Relaxed structures: P63mc ZnO(10-10) on Pnma TcP3(100)

1 cell of ZnO(10-10) on 1 of TcP3(100), with [1-210] along [010]; the film is strained by −1.4% and −3.9% in the plane and +3.2% along its normal. The learned potential PET-MAD placed the film on the substrate, for up to three pairs of terminations. DFT then relaxed up to 6 Å on each side of the interface, with the rest of the substrate held and the rest of the film rigid, and the same atoms of each slab alone.

The interface (16 O, 18 P, 6 Tc and 16 Zn atoms), relaxed in r2SCAN+rVV10:
56
Lattice="3.1055 0 0 0 5.1293 0 0 0 57.6" pbc="T T F"
P 2.317 2.448 6.65
Tc 0.767 0.881 7.552
P 2.319 4.252 7.867
P 0.775 1.855 9.538
P 2.326 3.37 9.911
P 0.776 0.92 11.539
Tc 2.329 4.364 12.029
P 0.776 2.677 12.894
P 2.329 0.113 14.224
Tc 0.776 1.799 15.09
P 2.329 3.485 15.58
P 0.776 0.754 17.203
P 2.329 4.376 17.587
P 0.776 1.644 19.21
Tc 2.329 3.33 19.7
P 0.776 5.017 20.566
P 2.329 2.452 21.896
Tc 0.776 0.766 22.761
P 2.329 4.209 23.249
P 0.776 1.796 24.862
P 2.329 3.303 25.259
P 0.776 0.85 26.855
Tc 2.329 4.264 27.363
P 0.776 2.662 28.046
Zn 0.774 5.036 29.542
O 0.775 2.037 29.609
Zn 2.328 2.69 30.763
O 2.326 4.636 30.752
Zn 2.327 0.073 32.613
O 2.328 2.042 32.561
Zn 0.775 2.633 33.636
O 0.774 4.594 33.626
Zn 0.774 0.056 35.486
O 0.775 2.025 35.477
Zn 2.327 2.622 36.507
O 2.327 4.59 36.516
Zn 2.327 0.056 38.374
O 2.328 2.025 38.365
Zn 0.775 2.622 39.395
O 0.774 4.59 39.404
Zn 0.774 0.056 41.262
O 0.775 2.025 41.253
Zn 2.327 2.622 42.283
O 2.327 4.59 42.292
O 2.328 2.025 44.141
Zn 2.327 0.056 44.15
Zn 0.775 2.622 45.171
O 0.774 4.59 45.18
O 0.773 2.01 47.013
Zn 0.775 0.041 47.055
Zn 2.326 2.642 47.994
O 2.329 4.591 48.087
O 2.325 2.015 49.874
Zn 2.327 0.069 50.021
Zn 0.772 2.831 50.609
O 0.774 4.625 50.96

The slab of Pnma TcP3(100) alone (18 P and 6 Tc atoms), relaxed in r2SCAN+rVV10:
24
Lattice="3.1055 0 0 0 5.1293 0 0 0 34.56" pbc="T T F"
P 2.317 2.448 6.534
Tc 0.767 0.881 7.436
P 2.319 4.252 7.751
P 0.775 1.855 9.423
P 2.326 3.37 9.795
P 0.776 0.92 11.423
Tc 2.329 4.364 11.913
P 0.776 2.677 12.778
P 2.329 0.113 14.109
Tc 0.776 1.799 14.974
P 2.329 3.485 15.464
P 0.776 0.754 17.087
P 2.329 4.376 17.471
P 0.776 1.644 19.095
Tc 2.329 3.33 19.585
P 0.776 5.017 20.45
P 2.329 2.452 21.78
Tc 0.776 0.766 22.646
P 2.329 4.211 23.129
P 0.777 1.775 24.759
P 2.329 3.3 25.144
P 0.777 0.894 26.784
Tc 2.33 4.272 27.134
P 0.777 2.671 28.116

The strained slab of P63mc ZnO(10-10) alone (16 O and 16 Zn atoms), relaxed in r2SCAN+rVV10:
32
Lattice="3.1055 0 0 0 5.1293 0 0 0 34.56" pbc="T T F"
O 0.775 1.997 6.649
Zn 0.773 0.203 7.001
Zn 2.327 2.569 7.588
O 2.326 4.514 7.734
O 2.329 1.96 9.523
Zn 2.327 0.011 9.615
Zn 0.776 2.54 10.553
O 0.775 4.509 10.595
O 0.776 1.962 12.427
Zn 0.775 5.122 12.436
Zn 2.328 2.558 13.457
O 2.328 4.527 13.466
O 2.329 1.962 15.315
Zn 2.328 5.122 15.324
Zn 0.776 2.558 16.345
O 0.775 4.527 16.355
O 0.776 1.962 18.203
Zn 0.775 5.122 18.212
Zn 2.328 2.558 19.233
O 2.328 4.527 19.243
O 2.329 1.962 21.091
Zn 2.328 5.122 21.101
Zn 0.776 2.558 22.121
O 0.775 4.527 22.131
O 0.774 1.946 23.964
Zn 0.776 5.107 24.005
Zn 2.327 2.578 24.944
O 2.33 4.528 25.037
O 2.326 1.951 26.825
Zn 2.328 0.005 26.971
Zn 0.773 2.767 27.559
O 0.775 4.562 27.911
